Relaxed structures from a DFT study of Ga on Ta's site in Ta2O5 (C2/c)

They can include metastable forms and reference structures, such as a clean host or a free molecule. Learned potentials proposed many of the starting structures, and made any amorphous part.

A periodic cell (GaO50Ta19, charge -2), relaxed in r2SCAN:
70
Lattice="6.4114 -7.3006 0.0282 -7.7548 -2.4335 5.341 -5.068 -7.3006 -5.3974" pbc="T T T"
Ta -0.64 -13.456 -4.129
O -5.365 -6.823 -4.042
Ta -3.631 -11.025 -3.933
Ga -3.578 -6.105 -3.908
O -1.765 -14.958 -3.387
O -1.798 -10.076 -3.388
O 2.127 -11.895 -2.835
O -4.312 -9.477 -2.841
O -0.755 -12.446 -2.559
O -7.169 -10.005 -2.582
O -0.763 -7.565 -2.548
O -3.281 -11.829 -2.027
O 3.129 -9.376 -1.995
O -3.277 -6.947 -2.021
Ta -1.47 -10.989 -1.458
Ta -7.844 -8.496 -1.468
Ta -1.466 -6.052 -1.463
O -6.089 -12.641 -1.375
O 0.312 -10.245 -1.367
O -6.072 -7.789 -1.365
Ta 2.09 -10.954 -1.309
Ta -4.279 -8.472 -1.31
O 0.331 -5.364 -1.347
Ta -4.366 -13.499 -1.188
Ta 2.108 -6.052 -1.226
O -2.423 -14.248 -0.694
O -8.86 -11.826 -0.732
O -2.462 -9.384 -0.702
O 3.967 -6.949 -0.666
O -2.461 -4.511 -0.699
O -4.963 -14.904 -0.187
O -4.964 -9.976 -0.154
O -4.971 -5.125 -0.152
O 1.454 -7.582 -0.145
O 1.441 -2.704 -0.102
O -7.853 -14.332 0.101
O -1.447 -11.894 0.144
O -7.832 -9.456 0.101
O -1.456 -7.022 0.115
O -1.446 -2.159 0.125
O -10.338 -10.093 0.621
O -3.956 -12.505 0.674
O -3.959 -7.627 0.674
O 2.44 -5.216 0.675
O -3.951 -2.773 0.678
Ta -8.583 -10.943 1.217
Ta -2.119 -8.535 1.228
Ta -8.543 -6.121 1.226
Ta -2.135 -3.66 1.24
O -6.767 -11.65 1.291
O -0.336 -9.224 1.334
O -6.75 -6.798 1.321
O -0.356 -4.374 1.322
Ta -5.002 -10.96 1.395
Ta 1.448 -8.52 1.449
Ta -4.985 -6.076 1.425
O -3.128 -10.07 1.984
O -9.51 -7.637 1.97
O -3.128 -5.207 1.987
O -5.631 -9.465 2.539
O 0.786 -7.026 2.533
O -5.627 -4.604 2.572
O -2.116 -7.556 2.797
O -8.521 -5.129 2.788
O -4.624 -6.96 3.353
O -4.616 -2.091 3.351
Ta -2.797 -10.937 3.918
Ta -2.779 -6.058 3.938
O -1.022 -10.22 4.007
Ta -5.667 -3.604 4.163

A periodic cell (GaO50Ta19), relaxed in r2SCAN:
70
Lattice="6.4114 -7.3006 0.0282 -7.7548 -2.4335 5.341 -5.068 -7.3006 -5.3974" pbc="T T T"
Ta -0.7 -13.443 -4.142
O -5.426 -6.838 -4.022
Ga -3.654 -6.324 -4.022
Ta -3.621 -11.002 -3.949
O -1.794 -14.962 -3.376
O -1.777 -10.064 -3.379
O 2.806 -11.853 -2.915
O -4.311 -9.483 -2.85
O -0.809 -7.439 -2.656
O -7.182 -9.999 -2.561
O -0.754 -12.473 -2.546
O -3.234 -11.829 -2.015
O 3.127 -9.36 -1.974
O -3.292 -6.975 -2.032
Ta -1.48 -10.958 -1.54
O 0.421 -10.367 -1.505
Ta -7.845 -8.472 -1.48
O -6.108 -12.648 -1.368
O -6.077 -7.785 -1.364
Ta -1.506 -6.114 -1.381
O 0.281 -5.371 -1.367
Ta -4.298 -8.498 -1.301
Ta 2.06 -6.041 -1.227
Ta -4.399 -13.496 -1.141
Ta 2.184 -10.89 -1.125
O -8.867 -11.826 -0.744
O -2.433 -9.386 -0.714
O 3.941 -6.954 -0.666
O -2.443 -14.25 -0.625
O -2.432 -4.535 -0.611
O -4.992 -14.924 -0.178
O -4.961 -9.987 -0.151
O -4.945 -5.188 -0.223
O 1.431 -7.579 -0.144
O 1.445 -2.73 -0.132
O -7.869 -14.326 0.114
O -7.821 -9.457 0.082
O -1.38 -11.785 0.173
O -1.432 -7.055 0.166
O -1.458 -2.178 0.16
O -3.945 -12.462 0.637
O -10.343 -10.131 0.577
O -3.973 -2.793 0.618
O -3.952 -7.653 0.674
O 2.438 -5.22 0.675
Ta -8.491 -5.91 1.144
Ta -8.548 -10.929 1.156
O -6.765 -11.672 1.308
O -0.34 -9.251 1.339
Ta -2.134 -8.586 1.259
O -6.794 -6.798 1.306
Ta -2.073 -3.697 1.292
Ta -5.017 -10.931 1.425
Ta -4.993 -6.114 1.396
O -0.326 -4.413 1.371
Ta 1.401 -8.46 1.486
O -3.138 -10.09 2.007
O -3.147 -5.216 1.984
O -9.917 -7.389 2.149
O -5.659 -9.449 2.529
O 0.761 -7.005 2.545
O -5.641 -4.611 2.5
O -2.125 -7.581 2.81
O -8.528 -5.112 2.802
O -4.649 -6.963 3.336
O -4.626 -2.098 3.328
Ta -2.797 -6.084 3.926
Ta -2.793 -10.929 3.969
O -1.014 -10.23 4.028
Ta -5.658 -3.638 4.096

A periodic cell (GaO50Ta19, charge -1, atomic moments summing to 0.8 μB), relaxed in r2SCAN:
70
Lattice="6.4114 -7.3006 0.0282 -7.7548 -2.4335 5.341 -5.068 -7.3006 -5.3974" pbc="T T T"
Ta -0.646 -13.456 -4.113
Ta -3.622 -10.984 -3.973
O -5.356 -6.799 -4.049
Ga -3.56 -6.145 -3.836
O -1.766 -14.958 -3.369
O -1.798 -10.075 -3.378
O 2.134 -11.894 -2.846
O -4.308 -9.477 -2.833
O -0.767 -12.435 -2.552
O -7.168 -10.027 -2.564
O -0.762 -7.567 -2.541
O -3.284 -11.809 -2.025
O 3.138 -9.381 -1.986
O -3.273 -6.957 -1.988
Ta -7.824 -8.533 -1.485
Ta -1.42 -10.952 -1.45
O -6.079 -7.784 -1.362
Ta -1.449 -6.068 -1.446
Ta -4.28 -13.343 -1.3
O -6.072 -12.709 -1.328
Ta 2.118 -10.967 -1.307
O 0.339 -10.229 -1.344
Ta -4.28 -8.483 -1.291
O 0.334 -5.356 -1.334
Ta 2.105 -6.055 -1.219
O -2.541 -14.308 -0.675
O -8.863 -11.826 -0.725
O -2.46 -9.391 -0.693
O -2.453 -4.514 -0.689
O 3.966 -6.945 -0.649
O -4.875 -14.933 -0.188
O -4.966 -5.129 -0.155
O -4.971 -9.987 -0.149
O 1.455 -7.578 -0.138
O 1.43 -2.694 -0.129
O -7.847 -14.334 0.112
O -1.461 -11.936 0.109
O -7.84 -9.457 0.103
O -1.452 -7.026 0.136
O -1.443 -2.158 0.141
O -10.346 -10.083 0.618
O -3.961 -12.508 0.675
O -3.961 -7.635 0.687
O 2.446 -5.202 0.686
O -3.943 -2.774 0.682
Ta -8.576 -10.938 1.216
Ta -2.122 -8.536 1.246
Ta -2.126 -3.678 1.235
O -6.769 -11.649 1.301
O -0.335 -9.227 1.343
O -6.761 -6.795 1.311
Ta -8.557 -6.114 1.255
O -0.346 -4.372 1.34
Ta -4.999 -10.96 1.408
Ta 1.449 -8.54 1.437
Ta -4.995 -6.08 1.419
O -3.13 -10.075 1.994
O -9.516 -7.642 1.989
O -3.121 -5.212 1.994
O -5.631 -9.464 2.549
O 0.787 -7.009 2.527
O -5.627 -4.602 2.566
O -2.113 -7.566 2.819
O -8.515 -5.127 2.804
O -4.623 -2.086 3.34
O -4.622 -6.957 3.361
Ta -2.8 -10.93 3.938
Ta -2.814 -6.073 3.944
O -1.023 -10.209 4.007
Ta -5.666 -3.588 4.143

A periodic cell (GaO120Ta47, charge -2), relaxed in r2SCAN:
168
Lattice="-12.8228 0 -0.0563 -3.7247 7.3006 -10.7666 -3.7247 -7.3006 -10.7666" pbc="T T T"
O -17.787 -0.373 -20.913
O -7.758 0.477 -20.172
O -10.573 -0.36 -19.536
O -13.098 0.259 -18.984
O -15.973 -0.286 -18.723
O -12.082 -2.097 -18.178
O -18.491 0.339 -18.207
Ta -16.676 1.234 -17.652
Ta -10.245 -1.188 -17.609
O -8.469 -0.496 -17.5
O -14.888 1.926 -17.518
Ta -6.68 -1.171 -17.442
Ta -13.117 1.223 -17.407
O -17.671 -2.093 -16.894
O -17.671 2.781 -16.877
O -11.256 0.341 -16.848
O -7.345 -2.698 -16.301
O -13.755 -0.28 -16.284
O -7.358 2.155 -16.292
O -16.677 0.266 -16.065
O -10.249 -2.172 -16.04
O -10.244 2.691 -16.019
O -12.752 -2.801 -15.498
O -6.354 -0.353 -15.467
O -12.76 2.093 -15.476
Ta -17.325 -1.233 -14.953
Ta -10.9 -3.674 -14.919
O -15.557 -1.952 -14.853
Ta -10.928 1.195 -14.9
Ta -17.344 3.63 -14.942
O -9.125 -4.382 -14.837
O -9.144 0.491 -14.814
O -15.559 2.931 -14.834
Ta -7.35 -3.662 -14.741
Ta -13.772 -1.278 -14.71
Ta -7.368 1.191 -14.729
Ta -13.791 3.654 -14.721
O -5.519 -2.782 -14.152
O -11.934 -0.352 -14.174
O -11.918 4.509 -14.165
O -5.523 2.077 -14.141
O -14.424 -4.608 -13.655
O -8.033 -2.174 -13.612
O -14.453 0.256 -13.628
O -8.028 2.698 -13.603
O -14.416 5.135 -13.597
O -17.325 -5.138 -13.379
O -17.333 -0.275 -13.375
O -17.33 4.587 -13.363
O -10.896 -2.722 -13.347
O -10.916 2.157 -13.329
O -7.009 -4.526 -12.789
O -13.411 -2.103 -12.812
O -7.024 0.336 -12.776
O -13.425 2.768 -12.795
O -7.014 5.208 -12.771
Ta -11.568 -6.068 -12.232
O -9.791 -5.363 -12.15
Ta -5.171 -3.631 -12.196
O -16.229 -2.925 -12.163
Ta -11.638 -1.251 -12.219
Ta -5.182 1.221 -12.2
O -16.227 1.926 -12.156
Ta -11.586 3.668 -12.216
Ta -5.169 6.094 -12.199
O -9.833 -0.52 -12.146
Ta -14.446 1.223 -12.064
O -9.806 4.368 -12.128
Ta -8.014 -6.061 -12.025
Ta -14.508 -3.782 -11.977
Ta -8.067 -1.207 -12.041
Ta -8.03 3.666 -12.035
Ta -14.445 6.148 -12.013
O -12.56 -4.527 -11.485
O -6.195 -2.093 -11.46
O -12.609 0.337 -11.48
O -6.191 2.771 -11.459
O -12.594 5.2 -11.49
O -15.099 -5.186 -10.976
O -15.119 4.586 -10.957
O -8.702 -2.707 -10.917
O -15.113 -0.277 -10.945
O -8.701 2.154 -10.924
O -8.69 7.029 -10.923
O -11.552 -7.031 -10.665
O -5.178 -4.602 -10.633
O -11.585 -2.175 -10.641
O -5.18 0.257 -10.631
O -11.584 2.694 -10.65
O -5.173 5.125 -10.63
O -7.698 -5.212 -10.112
O -14.091 -2.792 -10.118
O -7.69 -0.356 -10.096
O -14.098 2.078 -10.118
O -7.687 4.514 -10.091
Ta -5.721 -6.157 -9.517
Ta -12.263 -3.712 -9.528
Ta -5.85 -1.256 -9.52
Ta -12.257 1.187 -9.545
Ta -5.849 3.629 -9.51
O -10.487 5.379 -9.464
Ta -12.299 6.096 -9.549
O -10.475 -4.387 -9.443
Ta -8.691 -3.708 -9.359
O -4.069 -1.949 -9.423
Ta -15.11 -1.259 -9.382
O -10.48 0.483 -9.447
Ta -8.703 1.187 -9.354
O -4.072 2.918 -9.423
Ta -15.117 3.628 -9.389
Ga -15.072 -6.114 -9.335
Ta -8.719 6.07 -9.35
O -13.236 -5.223 -8.787
O -6.86 -2.791 -8.778
O -13.272 -0.355 -8.804
O -6.861 2.076 -8.781
O -13.275 4.51 -8.802
O -2.939 -4.608 -8.231
O -9.365 -2.179 -8.233
O -2.957 0.257 -8.214
O -9.369 2.696 -8.246
O -2.967 5.123 -8.218
O -12.255 -2.712 -7.968
O -5.848 -0.278 -7.956
O -12.261 2.154 -7.974
O -5.842 -5.149 -7.943
O -5.844 4.585 -7.94
O -8.37 -4.538 -7.404
O -14.763 -2.089 -7.443
O -8.354 0.338 -7.413
O -14.769 2.77 -7.439
Ta -12.92 -1.217 -6.861
Ta -12.93 3.667 -6.866
Ta -6.497 -3.674 -6.843
O -11.146 -0.507 -6.764
Ta -6.513 1.223 -6.833
O -11.149 4.363 -6.767
Ta -2.955 -3.678 -6.701
O -4.74 -2.943 -6.744
Ta -9.362 -1.22 -6.669
O -4.735 1.928 -6.745
Ta -9.373 3.659 -6.671
Ta -2.957 1.222 -6.645
O -7.532 -2.105 -6.093
O -13.941 0.338 -6.121
O -7.527 2.769 -6.104
O -10.034 2.147 -5.572
O -10.052 -2.703 -5.54
O -3.631 -0.275 -5.528
O -12.928 -2.168 -5.282
O -6.508 0.257 -5.267
O -12.931 2.696 -5.296
O -2.614 -2.78 -4.677
O -9.018 -0.352 -4.723
O -2.613 2.08 -4.703
Ta -7.194 -1.249 -4.151
Ta -13.596 1.191 -4.176
O -5.41 -1.948 -4.054
O -11.82 0.487 -4.087
Ta -3.635 -1.248 -3.961
Ta -10.047 1.209 -3.978
O -1.785 -0.354 -3.376
O -8.187 2.078 -3.419
O -4.281 0.256 -2.828
O -7.178 -0.279 -2.584
O -9.683 0.345 -2.049
O -12.498 -0.492 -1.41
O -2.447 0.339 -0.684

A periodic cell (GaO120Ta47), relaxed in r2SCAN:
168
Lattice="-12.8228 0 -0.0563 -3.7247 7.3006 -10.7666 -3.7247 -7.3006 -10.7666" pbc="T T T"
O -17.795 -0.392 -20.949
O -7.815 0.48 -20.144
O -10.598 -0.362 -19.549
O -13.105 0.266 -19.003
O -16.012 -0.151 -18.836
O -12.088 -2.09 -18.188
O -18.498 0.324 -18.216
Ta -10.253 -1.19 -17.612
Ta -16.698 1.184 -17.578
O -8.475 -0.503 -17.502
O -14.915 1.921 -17.55
Ta -6.694 -1.192 -17.441
Ta -13.138 1.219 -17.425
O -17.67 -2.085 -16.893
O -11.257 0.353 -16.864
O -17.618 2.778 -16.803
O -7.304 2.122 -16.376
O -7.35 -2.703 -16.298
O -13.762 -0.265 -16.292
O -10.254 -2.159 -16.036
O -16.641 0.245 -16.026
O -10.216 2.722 -16.041
O -12.757 -2.785 -15.506
O -6.338 -0.351 -15.47
O -12.733 2.1 -15.506
Ta -10.913 -3.659 -14.927
O -15.569 -1.966 -14.854
Ta -17.355 -1.274 -14.926
O -9.122 0.512 -14.851
Ta -10.902 1.219 -14.943
Ta -17.245 3.618 -14.917
O -9.144 -4.385 -14.841
Ta -7.346 1.206 -14.756
O -15.5 2.91 -14.818
Ta -13.726 3.668 -14.755
Ta -7.376 -3.67 -14.736
Ta -13.803 -1.281 -14.722
O -11.919 -0.333 -14.185
O -5.505 2.099 -14.157
O -11.906 4.525 -14.189
O -5.53 -2.797 -14.145
O -14.42 -4.602 -13.652
O -8.008 2.721 -13.655
O -14.418 5.146 -13.652
O -8.034 -2.171 -13.616
O -14.443 0.265 -13.641
O -17.336 -5.137 -13.368
O -17.341 -0.282 -13.374
O -10.903 2.169 -13.362
O -17.318 4.61 -13.365
O -10.896 -2.714 -13.342
O -7.025 -4.524 -12.785
O -13.396 -2.083 -12.832
O -7.025 0.351 -12.807
O -13.405 2.786 -12.815
O -7.007 5.216 -12.809
Ta -11.633 -1.171 -12.322
Ta -11.583 -6.057 -12.246
Ta -5.186 -3.633 -12.185
O -16.242 -2.924 -12.164
O -9.826 -0.495 -12.182
Ta -5.181 1.23 -12.212
O -16.229 1.946 -12.187
Ta -11.565 3.67 -12.233
O -9.791 4.38 -12.155
Ta -5.171 6.112 -12.208
O -9.809 -5.339 -12.15
Ta -8.059 -1.193 -12.052
Ta -14.446 1.256 -12.089
Ta -8.02 3.665 -12.063
Ta -14.447 6.127 -12.069
Ta -8.044 -6.04 -12.015
Ta -14.53 -3.787 -11.966
O -6.203 -2.084 -11.47
O -12.607 0.362 -11.504
O -6.19 2.783 -11.479
O -12.585 5.211 -11.508
O -12.576 -4.519 -11.426
O -15.123 -5.198 -10.97
O -15.122 -0.232 -10.956
O -8.697 2.161 -10.958
O -15.111 4.583 -10.988
O -8.721 -2.691 -10.92
O -8.707 7.032 -10.938
O -11.555 -7.034 -10.693
O -11.568 2.709 -10.665
O -5.192 -4.593 -10.616
O -11.542 -2.059 -10.635
O -5.181 0.271 -10.641
O -5.18 5.145 -10.641
O -14.088 -2.724 -10.165
O -7.724 -5.207 -10.12
O -7.69 -0.342 -10.113
O -14.087 2.1 -10.136
O -7.689 4.522 -10.117
Ta -12.218 -3.482 -9.628
Ta -12.253 1.207 -9.555
Ta -12.279 6.078 -9.586
Ga -15.142 -6.321 -9.452
Ta -5.787 -6.15 -9.532
Ta -5.849 -1.239 -9.533
O -10.476 0.5 -9.46
Ta -5.846 3.641 -9.526
O -10.49 5.372 -9.455
O -10.525 -4.36 -9.444
Ta -8.72 -3.684 -9.362
O -4.063 -1.933 -9.437
Ta -15.124 -1.195 -9.392
Ta -8.704 1.208 -9.376
O -4.068 2.931 -9.443
Ta -15.118 3.64 -9.408
Ta -8.713 6.066 -9.364
O -6.867 -2.786 -8.798
O -13.268 -0.328 -8.805
O -6.859 2.089 -8.798
O -13.271 4.536 -8.805
O -13.632 -4.947 -8.611
O -15.061 -4.567 -8.363
O -9.369 2.712 -8.264
O -9.371 -2.16 -8.248
O -2.964 0.291 -8.223
O -2.969 5.134 -8.237
O -5.861 -5.163 -7.954
O -12.25 -2.655 -7.976
O -5.847 -0.272 -7.962
O -12.255 2.173 -7.984
O -5.851 4.592 -7.952
O -14.766 2.788 -7.45
O -8.358 -4.523 -7.411
O -14.756 -2.049 -7.436
O -8.348 0.356 -7.431
Ta -6.507 -3.668 -6.877
O -4.638 -3.06 -6.884
Ta -6.512 1.245 -6.853
Ta -12.927 3.678 -6.871
Ta -12.903 -1.168 -6.845
O -11.128 -0.478 -6.758
O -4.735 1.951 -6.754
O -11.152 4.387 -6.776
Ta -9.348 -1.193 -6.683
Ta -9.378 3.668 -6.685
Ta -2.96 1.257 -6.648
Ta -2.857 -3.579 -6.54
O -7.503 -2.089 -6.122
O -13.939 0.363 -6.125
O -7.532 2.781 -6.109
O -10.028 -2.7 -5.573
O -10.042 2.161 -5.582
O -3.622 -0.265 -5.542
O -12.924 -2.16 -5.282
O -6.502 0.279 -5.283
O -12.932 2.715 -5.294
O -2.617 -2.785 -4.762
O -9.006 -0.341 -4.737
O -2.622 2.087 -4.705
Ta -7.18 -1.215 -4.169
Ta -13.593 1.215 -4.178
O -5.396 -1.938 -4.096
O -11.822 0.496 -4.091
Ta -10.051 1.224 -3.992
Ta -3.655 -1.172 -3.938
O -1.789 -0.344 -3.391
O -8.197 2.093 -3.417
O -4.316 0.287 -2.852
O -7.164 -0.259 -2.596
O -9.679 0.348 -2.062
O -12.494 -0.481 -1.408
O -2.471 0.35 -0.703

A periodic cell (GaO120Ta47, charge -1, atomic moments summing to 0.8 μB), relaxed in r2SCAN:
168
Lattice="-12.8228 0 -0.0563 -3.7247 7.3006 -10.7666 -3.7247 -7.3006 -10.7666" pbc="T T T"
O -17.79 -0.354 -20.916
O -7.748 0.501 -20.19
O -10.571 -0.36 -19.544
O -13.09 0.277 -19.008
O -15.971 -0.275 -18.729
O -12.086 -2.089 -18.184
O -18.484 0.339 -18.192
Ta -10.242 -1.185 -17.613
Ta -16.655 1.238 -17.64
O -8.466 -0.493 -17.504
O -14.875 1.945 -17.532
Ta -6.68 -1.179 -17.434
Ta -13.096 1.254 -17.443
O -17.668 -2.089 -16.892
O -11.259 0.349 -16.861
O -17.663 2.785 -16.883
O -7.347 -2.698 -16.302
O -13.77 -0.265 -16.336
O -7.351 2.158 -16.305
O -16.661 0.271 -16.059
O -10.248 -2.164 -16.041
O -10.241 2.702 -16.035
O -12.754 -2.78 -15.504
O -6.345 -0.351 -15.465
O -12.76 2.097 -15.492
Ta -10.903 -3.665 -14.926
Ta -17.322 -1.229 -14.949
Ta -10.918 1.21 -14.918
Ta -17.338 3.635 -14.947
O -9.129 -4.37 -14.833
O -15.544 -1.937 -14.845
Ta -13.765 -1.227 -14.773
O -9.14 0.499 -14.822
O -15.556 2.936 -14.845
Ta -7.35 -3.663 -14.742
Ta -7.361 1.2 -14.739
Ta -13.787 3.655 -14.736
O -5.509 -2.783 -14.15
O -11.929 -0.347 -14.181
O -11.919 4.515 -14.178
O -5.517 2.082 -14.148
O -14.426 -4.579 -13.673
O -8.022 -2.166 -13.618
O -14.436 0.268 -13.645
O -8.025 2.7 -13.611
O -14.419 5.138 -13.602
O -17.322 -5.143 -13.377
O -10.914 -2.701 -13.355
O -17.323 -0.276 -13.37
O -17.33 4.594 -13.37
O -10.915 2.165 -13.343
O -7.006 -4.522 -12.787
O -13.421 -2.08 -12.822
O -7.009 0.344 -12.782
O -13.421 2.774 -12.805
O -7.014 5.212 -12.78
Ta -11.56 -6.104 -12.256
O -9.805 -5.355 -12.153
Ta -5.191 -3.65 -12.197
Ta -11.572 -1.2 -12.228
Ta -5.172 1.232 -12.204
O -16.215 1.934 -12.164
Ta -11.584 3.675 -12.224
Ta -5.172 6.096 -12.203
Ta -14.409 -3.615 -12.1
O -16.206 -2.989 -12.123
O -9.799 -0.49 -12.135
Ta -14.438 1.231 -12.073
O -9.804 4.372 -12.137
Ta -8.024 -6.066 -12.027
Ta -8.026 -1.202 -12.047
Ta -8.029 3.67 -12.043
Ta -14.451 6.145 -12.023
O -12.674 -4.579 -11.482
O -6.18 -2.088 -11.466
O -12.595 0.342 -11.491
O -6.188 2.777 -11.463
O -12.595 5.209 -11.494
O -15.027 -5.224 -10.994
O -15.103 -0.277 -10.96
O -15.119 4.594 -10.958
O -8.693 -2.7 -10.935
O -8.697 2.159 -10.93
O -8.696 7.03 -10.932
O -11.555 -7.029 -10.673
O -11.6 -2.203 -10.693
O -11.583 2.7 -10.659
O -5.167 -4.605 -10.633
O -5.175 0.267 -10.634
O -5.175 5.133 -10.632
O -7.687 -5.208 -10.116
O -14.093 -2.786 -10.131
O -7.68 -0.35 -10.1
O -14.095 2.082 -10.127
O -7.688 4.518 -10.097
Ta -12.301 6.096 -9.551
Ta -5.727 -6.16 -9.516
O -10.483 -4.372 -9.47
Ta -12.28 -3.702 -9.519
Ta -5.842 -1.242 -9.517
O -10.478 0.486 -9.456
Ta -12.253 1.197 -9.546
Ta -5.848 3.634 -9.515
O -10.49 5.385 -9.466
Ta -8.694 -3.698 -9.379
O -4.063 -1.941 -9.428
Ta -15.108 -1.247 -9.388
Ta -8.701 1.192 -9.362
O -4.071 2.923 -9.426
Ta -15.116 3.631 -9.392
Ta -8.717 6.069 -9.357
Ga -15.054 -6.152 -9.26
O -13.238 -5.222 -8.783
O -6.856 -2.781 -8.788
O -13.267 -0.348 -8.812
O -6.861 2.082 -8.782
O -13.275 4.517 -8.806
O -9.366 -2.174 -8.252
O -9.37 2.7 -8.251
O -2.932 -4.599 -8.246
O -2.954 0.266 -8.221
O -2.964 5.128 -8.219
O -12.249 -2.704 -7.974
O -5.842 -0.271 -7.95
O -12.256 2.162 -7.977
O -5.84 -5.146 -7.949
O -5.847 4.59 -7.943
O -14.756 -2.085 -7.452
O -8.362 -4.517 -7.423
O -8.353 0.342 -7.418
O -14.767 2.775 -7.443
Ta -6.487 -3.658 -6.859
Ta -12.924 -1.202 -6.861
Ta -12.929 3.671 -6.866
O -4.729 -2.934 -6.755
O -11.145 -0.5 -6.775
Ta -6.514 1.232 -6.836
O -11.151 4.372 -6.77
Ta -2.946 -3.674 -6.71
Ta -9.367 -1.216 -6.687
Ta -2.961 1.23 -6.652
O -4.737 1.938 -6.745
Ta -9.375 3.667 -6.682
O -7.526 -2.096 -6.101
O -13.941 0.346 -6.127
O -7.53 2.78 -6.102
O -10.046 -2.697 -5.551
O -10.035 2.158 -5.573
O -3.629 -0.268 -5.534
O -12.927 -2.159 -5.289
O -6.512 0.266 -5.268
O -12.93 2.702 -5.296
O -2.613 -2.776 -4.69
O -9.02 -0.347 -4.737
O -2.612 2.085 -4.706
Ta -7.184 -1.259 -4.175
Ta -13.595 1.194 -4.181
O -5.407 -1.946 -4.063
O -11.817 0.495 -4.092
Ta -3.627 -1.244 -3.97
Ta -10.039 1.194 -3.998
O -1.788 -0.349 -3.385
O -8.196 2.089 -3.42
O -4.287 0.262 -2.834
O -7.184 -0.286 -2.594
O -9.694 0.349 -2.068
O -12.502 -0.488 -1.419
O -2.454 0.345 -0.694

A periodic cell (GaO50Ta19), relaxed in r2SCAN:
70
Lattice="6.4114 -7.3006 0.0282 -7.7548 -2.4335 5.341 -5.068 -7.3006 -5.3974" pbc="T T T"
Ta -0.715 -13.459 -4.139
Ta -3.606 -10.936 -4.05
O -5.525 -7.032 -4.044
Ga -3.715 -6.657 -3.827
O -1.836 -14.929 -3.355
O -1.792 -10.098 -3.424
O 2.184 -11.645 -2.979
O -4.277 -9.443 -2.884
O -0.74 -12.417 -2.585
O -7.182 -9.989 -2.602
O -0.803 -7.597 -2.584
O -3.295 -11.807 -2.075
O 3.176 -9.336 -1.985
O -3.331 -6.952 -2.005
Ta -1.345 -10.922 -1.468
Ta -7.852 -8.515 -1.482
Ta -1.434 -6.061 -1.501
O -6.089 -7.81 -1.353
Ta -4.189 -13.224 -1.27
O -6.037 -12.768 -1.274
Ta 2.182 -10.911 -1.263
O 0.388 -10.196 -1.336
Ta -4.312 -8.55 -1.265
Ta 2.117 -6.034 -1.254
O 0.339 -5.362 -1.328
O -8.855 -11.842 -0.767
O -2.454 -9.412 -0.727
O 3.935 -6.952 -0.678
O -2.437 -4.506 -0.71
O -2.598 -14.334 -0.64
O -4.929 -5.155 -0.255
O -4.977 -10.042 -0.179
O 1.411 -2.732 -0.239
O 1.426 -7.532 -0.111
O -1.437 -11.941 0.047
O -7.895 -14.372 0.064
O -7.833 -9.482 0.085
O -1.459 -7.039 0.096
O -1.428 -2.169 0.105
O -10.339 -10.154 0.543
O -3.959 -7.662 0.64
O -3.96 -2.762 0.597
O -3.92 -12.488 0.664
O 2.427 -5.199 0.672
O -5.387 -14.61 1.052
Ta -8.519 -10.98 1.176
Ta -2.095 -8.528 1.204
Ta -2.086 -3.67 1.223
O -6.738 -11.682 1.306
O -0.331 -9.254 1.323
O -6.722 -6.791 1.271
Ta -8.521 -6.123 1.26
Ta -4.955 -6.088 1.347
Ta -4.975 -10.953 1.442
Ta 1.429 -8.508 1.44
O -0.325 -4.364 1.363
O -3.133 -10.053 1.979
O -9.396 -7.611 2.044
O -3.104 -5.208 1.955
O -5.621 -4.592 2.45
O -5.668 -9.467 2.522
O 0.731 -7.101 2.691
O -2.1 -7.569 2.785
O -8.473 -5.064 2.772
O -4.622 -6.956 3.306
O -4.603 -2.118 3.315
Ta -2.747 -10.896 3.927
Ta -2.772 -6.096 3.911
O -0.97 -10.163 4.018
Ta -5.632 -3.633 4.036

A periodic cell (GaO50Ta19), relaxed in HSE06:
70
Lattice="6.4114 -7.3006 0.0282 -7.7548 -2.4335 5.341 -5.068 -7.3006 -5.3974" pbc="T T T"
Ta -0.71 -13.44 -4.149
O -5.435 -6.804 -4.03
Ga -3.662 -6.33 -4.022
Ta -3.617 -10.997 -3.943
O -1.795 -14.954 -3.367
O -1.77 -10.052 -3.373
O 2.831 -11.882 -2.9
O -4.299 -9.491 -2.83
O -0.822 -7.436 -2.671
O -0.76 -12.459 -2.572
O -7.196 -9.991 -2.586
O -3.216 -11.818 -2.029
O 3.13 -9.373 -1.983
O -3.292 -6.991 -2.031
Ta -1.482 -10.961 -1.553
O 0.432 -10.391 -1.496
Ta -7.846 -8.477 -1.487
O -6.112 -12.684 -1.361
O -6.078 -7.816 -1.371
Ta -1.514 -6.118 -1.391
O 0.282 -5.405 -1.366
Ta -4.29 -8.503 -1.296
Ta 2.06 -6.046 -1.22
Ta -4.399 -13.511 -1.122
Ta 2.189 -10.892 -1.12
O -8.865 -11.831 -0.733
O -2.432 -9.391 -0.708
O 3.946 -6.965 -0.659
O -2.439 -14.254 -0.62
O -2.429 -4.542 -0.601
O -4.973 -14.921 -0.164
O -4.93 -5.18 -0.2
O -4.952 -9.978 -0.129
O 1.444 -7.569 -0.119
O 1.46 -2.719 -0.109
O -7.889 -14.337 0.092
O -7.844 -9.461 0.062
O -1.452 -7.057 0.143
O -1.47 -2.186 0.138
O -1.391 -11.788 0.156
O -3.948 -12.458 0.627
O -10.346 -10.125 0.572
O -3.975 -2.788 0.601
O -3.955 -7.648 0.669
O 2.426 -5.21 0.665
Ta -8.485 -5.899 1.132
Ta -8.55 -10.921 1.155
O -6.764 -11.636 1.305
O -0.345 -9.218 1.342
Ta -2.142 -8.579 1.254
O -6.784 -6.765 1.302
Ta -2.075 -3.694 1.284
Ta -5.014 -10.924 1.428
Ta -4.985 -6.108 1.401
O -0.327 -4.385 1.372
Ta 1.399 -8.45 1.499
O -3.135 -10.081 2.011
O -3.143 -5.207 1.992
O -9.929 -7.382 2.166
O -5.624 -4.621 2.522
O -5.644 -9.462 2.553
O 0.772 -7.013 2.568
O -2.142 -7.573 2.791
O -8.537 -5.099 2.778
O -4.654 -6.971 3.33
O -4.631 -2.105 3.323
Ta -2.805 -6.088 3.923
Ta -2.798 -10.936 3.962
O -1.014 -10.262 4.031
Ta -5.654 -3.646 4.099
